Relaxed structures: CsBeF3

Films of CsBeF3 with (001) faces were cut to different thicknesses. Each has the bulk's composition, and bare surfaces. The in-plane lattice was held at the bulk's, and all atoms relaxed.

CsBeF3 (P212121), relaxed in r2SCAN:
{"group": "P2_12_12_1", "cell": {"a": 4.824, "b": 6.047, "c": 12.517}, "sites": [["Be", "4a", 0.1814, 0.7538, 0.5703], ["Cs", "4a", 0.2339, 0.2431, 0.3552], ["F", "4a", 0.1404, 0.2524, 0.9635], ["F", "4a", 0.2367, 0.5461, 0.6346], ["F", "4a", 0.2375, 0.9677, 0.6294]]}

The (001) surface of CsBeF3 (P212121), 6.5 Å film, relaxed in PBEsol:
10
Lattice="4.7772 0 0 0 5.9869 0 0 0 16.888" pbc="T T F"
F 1.155 5.256 6.469
Cs 3.519 1.073 6.651
F 1.175 2.76 7.267
Be 0.912 4.239 7.559
F 4.14 4.339 8.017
F 1.752 4.642 8.871
Be 3.3 4.742 9.329
F 3.564 0.234 9.621
Cs 1.131 1.92 10.237
F 3.543 3.724 10.419

The (001) surface of CsBeF3 (P212121), 6.5 Å film, relaxed in r2SCAN:
10
Lattice="4.8199 0 0 0 6.0502 0 0 0 16.888" pbc="T T F"
F 1.153 5.336 6.494
Cs 3.55 1.118 6.666
F 1.186 2.836 7.247
Be 0.918 4.303 7.564
F 4.192 4.388 8.026
F 1.782 4.687 8.862
Be 3.328 4.772 9.324
F 3.596 0.189 9.641
Cs 1.14 1.908 10.222
F 3.563 3.739 10.394

The (001) surface of CsBeF3 (P212121), 12.9 Å film, relaxed in r2SCAN:
20
Lattice="4.8199 0 0 0 6.0502 0 0 0 23.3541" pbc="T T F"
F 1.129 5.417 6.552
Cs 3.522 1.188 6.749
F 1.149 2.895 7.222
Be 0.887 4.346 7.581
F 4.151 4.435 8.033
F 1.746 4.691 8.896
Be 3.287 4.732 9.336
F 3.576 0.095 9.817
Cs 1.121 1.839 10.323
F 3.527 3.637 10.355
F 1.293 0.612 12.999
Cs 3.699 4.864 13.031
F 1.244 3.12 13.537
Be 1.533 1.707 14.018
F 3.074 1.666 14.459
F 0.669 1.41 15.321
Be 3.933 1.321 15.773
F 3.671 5.92 16.133
Cs 1.298 4.214 16.605
F 3.691 2.392 16.802

The (001) surface of CsBeF3 (P212121), 19.4 Å film, relaxed in PBEsol:
30
Lattice="4.7772 0 0 0 5.9869 0 0 0 29.8202" pbc="T T F"
F 1.152 5.29 6.453
Cs 3.525 1.101 6.625
F 1.179 2.775 7.169
Be 0.914 4.237 7.508
F 4.139 4.322 7.975
F 1.753 4.609 8.833
Be 3.294 4.721 9.268
F 3.562 0.197 9.614
Cs 1.137 1.868 10.267
F 3.546 3.721 10.387
F 1.24 0.674 12.951
Cs 3.637 4.833 13.072
F 1.209 3.158 13.615
Be 1.479 1.719 14.028
F 3.021 1.631 14.485
F 0.632 1.362 15.335
Be 3.867 1.274 15.792
F 3.598 5.823 16.205
Cs 1.248 4.147 16.748
F 3.628 2.32 16.869
F 1.158 5.259 19.433
Cs 3.525 1.125 19.554
F 1.174 2.796 20.206
Be 0.906 4.259 20.552
F 4.142 4.371 20.987
F 1.75 4.659 21.845
Be 3.303 4.743 22.312
F 3.568 0.219 22.651
Cs 1.137 1.892 23.196
F 3.54 3.69 23.367

The (001) surface of CsBeF3 (P212121), 19.4 Å film, relaxed in r2SCAN:
30
Lattice="4.8199 0 0 0 6.0502 0 0 0 29.8202" pbc="T T F"
F 1.144 5.4 6.64
Cs 3.535 1.167 6.833
F 1.16 2.872 7.291
Be 0.899 4.321 7.66
F 4.161 4.41 8.108
F 1.756 4.654 8.978
Be 3.298 4.69 9.414
F 3.588 0.045 9.916
Cs 1.135 1.785 10.401
F 3.541 3.58 10.419
F 1.289 0.49 13.081
Cs 3.704 4.769 13.098
F 1.262 3.018 13.461
Be 1.539 1.642 14.031
F 3.087 1.599 14.468
F 0.677 1.426 15.353
Be 3.949 1.383 15.789
F 3.672 0.007 16.359
F 3.699 2.536 16.739
Cs 1.294 4.306 16.722
Cs 3.545 1.241 19.419
F 1.131 5.495 19.401
F 1.178 2.981 19.904
Be 0.888 4.386 20.406
F 4.166 4.421 20.843
F 1.751 4.665 21.713
Be 3.308 4.754 22.16
F 3.57 0.153 22.53
Cs 1.125 1.858 22.987
F 3.554 3.675 23.18
